Relaxed crystal structures

LiBeN (P21/c), relaxed in PBE:
{"group": "P2_1/c", "cell": {"a": 4.907, "b": 4.75, "c": 5.805, "beta": 130.62}, "sites": [["N", "4e", 0.1512, 0.8044, 0.9517], ["Be", "4e", 0.9197, 0.1078, 0.8121], ["Li", "4e", 0.3247, 0.0423, 0.7349]]}

LiMgN (Pnma), relaxed in PBE:
{"group": "Pnma", "cell": {"a": 7.212, "b": 3.503, "c": 5.028}, "sites": [["N", "4c", 0.1195, 0.25, 0.2687], ["Mg", "4c", 0.3559, 0.25, 0.0219], ["Li", "4c", 0.4046, 0.25, 0.531]]}

Li3AlN2 (I-42d), relaxed in PBE:
{"group": "I-42d", "cell": {"a": 4.8, "c": 9.359}, "sites": [["Al", "4a", 0, 0, 0], ["Li", "4b", 0, 0, 0.5], ["Li", "8c", 0, 0, 0.2649], ["N", "8d", 0.2078, 0.25, 0.125]]}

Li3Be2B4 (C2/m), relaxed in PBE:
{"group": "C2/m", "cell": {"a": 12.605, "b": 3.05, "c": 6.064, "beta": 131.2}, "sites": [["B", "4i", 0.5537, 0, 0.9565], ["B", "4i", 0.1108, 0, 0.9218], ["Be", "4i", 0.7341, 0, 0.0867], ["Li", "4i", 0.1196, 0, 0.3028], ["Li", "2d", 0, 0.5, 0.5]]}

LiBeN (P4/nmm), relaxed in PBE:
{"group": "P4/nmm", "origin": 2, "cell": {"a": 3.014, "c": 4.804}, "sites": [["Be", "2a", 0.75, 0.25, 0], ["N", "2c", 0.25, 0.25, 0.1918], ["Li", "2c", 0.25, 0.25, 0.6212]]}

LiBeN (Pnma), relaxed in PBE:
{"group": "Pnma", "cell": {"a": 5.179, "b": 2.967, "c": 5.251}, "sites": [["Li", "4c", 0.0278, 0.25, 0.6653], ["Be", "4c", 0.1438, 0.25, 0.0737], ["N", "4c", 0.2961, 0.25, 0.3922]]}

LiBeN (P213), relaxed in PBE:
{"group": "P2_13", "cell": {"a": 4.543}, "sites": [["N", "4a", 0.0544, 0.0544, 0.0544], ["Be", "4a", 0.6574, 0.6574, 0.6574], ["Li", "4a", 0.3188, 0.3188, 0.3188]]}

LiBeN (P63/mmc), relaxed in PBE:
{"group": "P6_3/mmc", "cell": {"a": 2.878, "c": 6.574}, "sites": [["Li", "2a", 0, 0, 0], ["Be", "2c", "1/3", "2/3", 0.25], ["N", "2d", "1/3", "2/3", 0.75]]}
